Relaxed structures from a DFT study of atomic H adsorbed on Mo(110) precovered with 3.6 Br per nm²

They can include metastable forms and reference structures, such as a clean host or a free molecule. Learned potentials proposed many of the starting structures, and made any amorphous part.

A slab (Br4HMo64), relaxed in rev-vdW-DF2 with the first 32 atoms held:
69
Lattice="10.9074 0 0 -3.6358 10.2836 0 0 0 22.5" pbc="T T F"
Mo 0 0 6
Mo 2.727 0 6
Mo 5.454 0 6
Mo 8.181 0 6
Mo -0.909 2.571 6
Mo 1.818 2.571 6
Mo 4.545 2.571 6
Mo 7.272 2.571 6
Mo -1.818 5.142 6
Mo 0.909 5.142 6
Mo 3.636 5.142 6
Mo 6.363 5.142 6
Mo -2.727 7.713 6
Mo 0 7.713 6
Mo 2.727 7.713 6
Mo 5.454 7.713 6
Mo 0.909 1.285 8.226
Mo 3.636 1.285 8.226
Mo 6.363 1.285 8.226
Mo 9.089 1.285 8.226
Mo 0 3.856 8.226
Mo 2.727 3.856 8.226
Mo 5.454 3.856 8.226
Mo 8.181 3.856 8.226
Mo -0.909 6.427 8.226
Mo 1.818 6.427 8.226
Mo 4.545 6.427 8.226
Mo 7.272 6.427 8.226
Mo -1.818 8.998 8.226
Mo 0.909 8.998 8.226
Mo 3.636 8.998 8.226
Mo 6.363 8.998 8.226
Mo 0.002 0.001 10.418
Mo -1.818 5.144 10.415
Mo 3.637 5.14 10.433
Mo 1.819 10.282 10.422
Mo 8.184 -0.001 10.477
Mo -0.908 2.569 10.484
Mo 1.816 2.568 10.469
Mo 4.547 2.568 10.469
Mo 7.279 2.573 10.463
Mo 0.904 5.139 10.478
Mo 6.367 5.145 10.475
Mo -0.008 7.712 10.462
Mo 2.724 7.713 10.472
Mo 5.462 7.715 10.462
Mo 8.18 7.712 10.485
Mo -0.911 10.281 10.477
Mo 9.171 1.184 12.619
Mo 0.959 1.277 12.642
Mo 3.727 1.267 12.591
Mo 6.356 1.313 12.641
Mo 5.399 3.853 12.586
Mo 8.147 3.859 12.645
Mo -0.088 3.956 12.618
Mo 7.349 6.331 12.618
Mo -0.866 6.415 12.649
Mo 1.864 6.433 12.591
Mo 0.93 8.967 12.643
Mo 3.548 9.02 12.587
Mo 6.317 8.995 12.642
Mo -1.894 9.099 12.616
Mo 2.763 3.809 12.666
Mo 4.548 6.441 12.659
H 3.118 5.535 13.732
Br 7.878 2.148 14.725
Br 1.181 2.97 14.723
Br 6.086 7.303 14.733
Br -0.595 8.132 14.723

A slab (Br4HMo64), relaxed in rev-vdW-DF2 with the first 32 atoms held:
69
Lattice="10.9074 0 0 -3.6358 10.2836 0 0 0 22.5" pbc="T T F"
Mo 0 0 6
Mo 2.727 0 6
Mo 5.454 0 6
Mo 8.181 0 6
Mo -0.909 2.571 6
Mo 1.818 2.571 6
Mo 4.545 2.571 6
Mo 7.272 2.571 6
Mo -1.818 5.142 6
Mo 0.909 5.142 6
Mo 3.636 5.142 6
Mo 6.363 5.142 6
Mo -2.727 7.713 6
Mo 0 7.713 6
Mo 2.727 7.713 6
Mo 5.454 7.713 6
Mo 0.909 1.285 8.226
Mo 3.636 1.285 8.226
Mo 6.363 1.285 8.226
Mo 9.089 1.285 8.226
Mo 0 3.856 8.226
Mo 2.727 3.856 8.226
Mo 5.454 3.856 8.226
Mo 8.181 3.856 8.226
Mo -0.909 6.427 8.226
Mo 1.818 6.427 8.226
Mo 4.545 6.427 8.226
Mo 7.272 6.427 8.226
Mo -1.818 8.998 8.226
Mo 0.909 8.998 8.226
Mo 3.636 8.998 8.226
Mo 6.363 8.998 8.226
Mo 0.018 0.003 10.444
Mo 9.982 2.563 10.448
Mo 2.731 0.001 10.469
Mo 1.82 2.579 10.47
Mo 4.556 2.582 10.46
Mo 7.271 2.568 10.47
Mo -1.797 5.144 10.457
Mo 0.915 5.145 10.466
Mo 3.626 5.131 10.457
Mo 6.362 5.135 10.474
Mo 0.005 7.722 10.465
Mo 2.736 7.724 10.458
Mo 5.446 7.711 10.468
Mo 8.158 7.709 10.453
Mo 1.81 10.273 10.461
Mo 4.545 10.275 10.472
Mo 0.863 1.306 12.596
Mo 3.572 1.299 12.616
Mo 6.439 1.269 12.617
Mo 9.151 1.261 12.595
Mo -0.015 3.845 12.636
Mo -0.939 6.435 12.605
Mo 1.743 6.428 12.622
Mo 4.607 6.413 12.621
Mo 7.297 6.426 12.593
Mo 0.981 8.913 12.646
Mo -1.872 9.028 12.635
Mo 6.413 8.983 12.643
Mo 2.806 3.776 12.655
Mo 8.243 3.815 12.666
Mo 5.375 3.938 12.65
Mo 3.559 9.077 12.655
H 8.567 5.538 13.73
Br 6.669 2.956 14.723
Br 1.483 4.724 14.726
Br 4.902 8.127 14.72
Br -0.344 9.862 14.715

A slab (Br4HMo64), relaxed in rev-vdW-DF2 with the first 32 atoms held:
69
Lattice="10.9074 0 0 -3.6358 10.2836 0 0 0 22.5" pbc="T T F"
Mo 0 0 6
Mo 2.727 0 6
Mo 5.454 0 6
Mo 8.181 0 6
Mo -0.909 2.571 6
Mo 1.818 2.571 6
Mo 4.545 2.571 6
Mo 7.272 2.571 6
Mo -1.818 5.142 6
Mo 0.909 5.142 6
Mo 3.636 5.142 6
Mo 6.363 5.142 6
Mo -2.727 7.713 6
Mo 0 7.713 6
Mo 2.727 7.713 6
Mo 5.454 7.713 6
Mo 0.909 1.285 8.226
Mo 3.636 1.285 8.226
Mo 6.363 1.285 8.226
Mo 9.089 1.285 8.226
Mo 0 3.856 8.226
Mo 2.727 3.856 8.226
Mo 5.454 3.856 8.226
Mo 8.181 3.856 8.226
Mo -0.909 6.427 8.226
Mo 1.818 6.427 8.226
Mo 4.545 6.427 8.226
Mo 7.272 6.427 8.226
Mo -1.818 8.998 8.226
Mo 0.909 8.998 8.226
Mo 3.636 8.998 8.226
Mo 6.363 8.998 8.226
Mo -1.802 5.143 10.448
Mo 5.452 7.693 10.449
Mo 8.161 7.701 10.441
Mo 2.724 0.009 10.468
Mo 1.828 2.59 10.453
Mo 4.554 2.582 10.456
Mo 7.274 2.566 10.475
Mo 9.988 2.567 10.451
Mo 0.909 5.145 10.473
Mo 3.629 5.147 10.476
Mo 6.372 5.127 10.47
Mo -0.006 7.72 10.475
Mo 2.722 7.733 10.454
Mo -3.634 10.28 10.474
Mo 1.809 10.281 10.457
Mo 4.543 10.276 10.468
Mo 0.865 1.291 12.592
Mo 3.552 1.297 12.628
Mo 6.412 1.258 12.615
Mo 9.06 1.288 12.632
Mo 8.254 3.828 12.638
Mo -0.044 3.912 12.627
Mo 4.599 6.407 12.602
Mo -0.97 6.465 12.601
Mo 7.256 6.463 12.598
Mo -1.779 8.976 12.635
Mo 0.961 8.95 12.647
Mo 3.601 9.017 12.614
Mo 6.427 8.973 12.63
Mo 2.817 3.778 12.651
Mo 5.382 3.924 12.655
Mo 1.759 6.473 12.669
H 3.308 7.333 13.699
Br 10.33 0.387 14.748
Br 6.699 2.985 14.723
Br 1.46 4.675 14.724
Br -0.322 9.898 14.743

A slab (Br4HMo64), relaxed in rev-vdW-DF2 with the first 32 atoms held:
69
Lattice="10.9074 0 0 -3.6358 10.2836 0 0 0 22.5" pbc="T T F"
Mo 0 0 6
Mo 2.727 0 6
Mo 5.454 0 6
Mo 8.181 0 6
Mo -0.909 2.571 6
Mo 1.818 2.571 6
Mo 4.545 2.571 6
Mo 7.272 2.571 6
Mo -1.818 5.142 6
Mo 0.909 5.142 6
Mo 3.636 5.142 6
Mo 6.363 5.142 6
Mo -2.727 7.713 6
Mo 0 7.713 6
Mo 2.727 7.713 6
Mo 5.454 7.713 6
Mo 0.909 1.285 8.226
Mo 3.636 1.285 8.226
Mo 6.363 1.285 8.226
Mo 9.089 1.285 8.226
Mo 0 3.856 8.226
Mo 2.727 3.856 8.226
Mo 5.454 3.856 8.226
Mo 8.181 3.856 8.226
Mo -0.909 6.427 8.226
Mo 1.818 6.427 8.226
Mo 4.545 6.427 8.226
Mo 7.272 6.427 8.226
Mo -1.818 8.998 8.226
Mo 0.909 8.998 8.226
Mo 3.636 8.998 8.226
Mo 6.363 8.998 8.226
Mo 1.818 2.569 10.416
Mo 7.289 2.576 10.429
Mo 0.008 7.693 10.446
Mo 2.742 7.727 10.444
Mo 5.447 7.718 10.424
Mo -0.002 0.004 10.467
Mo 5.455 0.005 10.466
Mo 8.186 0.006 10.48
Mo -0.9 2.55 10.467
Mo 4.546 2.57 10.48
Mo -1.809 5.135 10.474
Mo 0.915 5.136 10.477
Mo 3.63 5.145 10.474
Mo 6.352 5.153 10.473
Mo 8.174 7.712 10.472
Mo -0.907 10.282 10.471
Mo 0.933 1.261 12.641
Mo 3.529 1.323 12.629
Mo 6.396 1.268 12.645
Mo 0.104 3.836 12.602
Mo 2.781 3.836 12.639
Mo 5.545 3.816 12.612
Mo 8.184 3.843 12.609
Mo 4.493 6.433 12.637
Mo 1.767 6.476 12.628
Mo 7.237 6.473 12.598
Mo -1.774 8.947 12.592
Mo 3.682 8.926 12.588
Mo 0.947 8.993 12.622
Mo 6.408 8.985 12.63
Mo 8.989 1.346 12.652
Mo -0.964 6.461 12.677
H 8.46 5.523 13.722
Br 4.885 0.406 14.712
Br 10.341 0.405 14.727
Br 4.274 4.744 14.731
Br 0.395 5.5 14.744

A slab (Br4HMo64), relaxed in rev-vdW-DF2 with the first 32 atoms held:
69
Lattice="10.9074 0 0 -3.6358 10.2836 0 0 0 22.5" pbc="T T F"
Mo 0 0 6
Mo 2.727 0 6
Mo 5.454 0 6
Mo 8.181 0 6
Mo -0.909 2.571 6
Mo 1.818 2.571 6
Mo 4.545 2.571 6
Mo 7.272 2.571 6
Mo -1.818 5.142 6
Mo 0.909 5.142 6
Mo 3.636 5.142 6
Mo 6.363 5.142 6
Mo -2.727 7.713 6
Mo 0 7.713 6
Mo 2.727 7.713 6
Mo 5.454 7.713 6
Mo 0.909 1.285 8.226
Mo 3.636 1.285 8.226
Mo 6.363 1.285 8.226
Mo 9.089 1.285 8.226
Mo 0 3.856 8.226
Mo 2.727 3.856 8.226
Mo 5.454 3.856 8.226
Mo 8.181 3.856 8.226
Mo -0.909 6.427 8.226
Mo 1.818 6.427 8.226
Mo 4.545 6.427 8.226
Mo 7.272 6.427 8.226
Mo -1.818 8.998 8.226
Mo 0.909 8.998 8.226
Mo 3.636 8.998 8.226
Mo 6.363 8.998 8.226
Mo 10.892 0.014 10.433
Mo 9.989 2.556 10.445
Mo -1.797 5.148 10.446
Mo 3.628 5.152 10.418
Mo 2.75 7.708 10.443
Mo 1.815 10.262 10.448
Mo 2.712 0.007 10.482
Mo 8.177 0 10.469
Mo 1.814 2.576 10.473
Mo 4.544 2.574 10.475
Mo 7.269 2.574 10.468
Mo 0.917 5.138 10.473
Mo 6.363 5.145 10.481
Mo 0.01 7.707 10.468
Mo 5.457 7.711 10.469
Mo 8.17 7.718 10.466
Mo 9.166 1.231 12.619
Mo 6.387 1.27 12.639
Mo 0.857 1.367 12.642
Mo 2.767 3.803 12.631
Mo 8.191 3.822 12.625
Mo -0.061 3.893 12.623
Mo 5.377 3.905 12.606
Mo 1.876 6.381 12.628
Mo 7.359 6.39 12.623
Mo -0.978 6.492 12.639
Mo 4.502 6.46 12.634
Mo -1.825 9.01 12.597
Mo 0.946 8.975 12.598
Mo 6.337 9.011 12.628
Mo 3.583 9.063 12.613
Mo 3.684 1.242 12.656
H -0.343 9.811 13.723
Br 6.697 2.979 14.711
Br 0.349 5.591 14.724
Br 6.026 7.301 14.718
Br 2.35 2.185 14.756
